Relaxed point defects in Sc6Pt3Ni13Si7 (R3m)

Each is one defect in a periodic cell, named by the atoms that it adds and removes. Nearby atoms may have rearranged, and its site needn't be the most stable one. Unless it was free, the lattice is the bulk crystal's, which may come from another functional.

One interstitial He atom (HeNi26Pt6Sc12Si14, net moment 1.1 μB), relaxed in r2SCAN with the lattice free:
59
Lattice="-4.11 7.1188 0 4.11 7.1188 0 -0.0001 23.7293 -13.1972" pbc="T T T"
He 0.025 23.746 -13.135
Pt 0.018 28.492 -12.217
Ni -1.329 32.461 -12.085
Ni 1.365 32.46 -12.086
Ni 0.017 34.794 -12.085
Sc 0.018 25.81 -11.751
Sc -2.306 29.834 -11.752
Sc 2.34 29.833 -11.751
Ni -1.914 27.377 -10.668
Ni 1.95 27.377 -10.668
Ni 0.017 30.723 -10.668
Pt 0.018 19.001 -9.87
Si 0.018 21.371 -9.881
Pt 0.017 23.747 -9.898
Si -2.039 24.934 -9.881
Si 2.075 24.934 -9.881
Si 0.018 28.492 -9.77
Ni -2.166 22.485 -9.026
Ni 2.202 22.486 -9.027
Ni 0.018 26.268 -9.027
Sc 0.018 16.971 -7.953
Sc -1.74 20.015 -7.953
Sc 1.776 20.016 -7.953
Ni 0.018 22.172 -7.691
Ni -1.346 24.534 -7.691
Ni 1.382 24.534 -7.691
Ni 0.018 14.255 -7.472
Si 0.018 11.926 -6.602
Si -1.999 15.419 -6.602
Si 2.035 15.419 -6.602
Pt 0.018 23.747 -5.619
Ni -1.32 13.482 -5.479
Ni 1.356 13.482 -5.479
Ni 0.018 15.8 -5.479
Sc -1.708 18.004 -5.212
Sc 1.744 18.004 -5.212
Sc 0.018 20.994 -5.212
Ni 0.018 11.742 -4.095
Ni -2.158 15.511 -4.095
Ni 2.194 15.511 -4.095
Si -2.035 13.069 -3.284
Si 2.071 13.07 -3.283
Si 0.018 16.625 -3.284
Pt 0.018 19.001 -3.28
Si 0.018 9.509 -3.186
Pt 0.018 14.255 -3.244
Ni 0.018 7.282 -2.451
Ni -1.911 10.622 -2.451
Ni 1.946 10.622 -2.452
Sc -2.265 8.191 -1.413
Sc 2.3 8.191 -1.413
Sc 0.018 12.144 -1.413
Ni 0.017 3.178 -1.086
Ni -1.355 5.555 -1.086
Ni 1.39 5.556 -1.086
Ni 0.018 9.509 -0.879
Si 0.017 7.179 -0.004
Si -2.001 10.674 -0.004
Si 2.035 10.674 -0.003
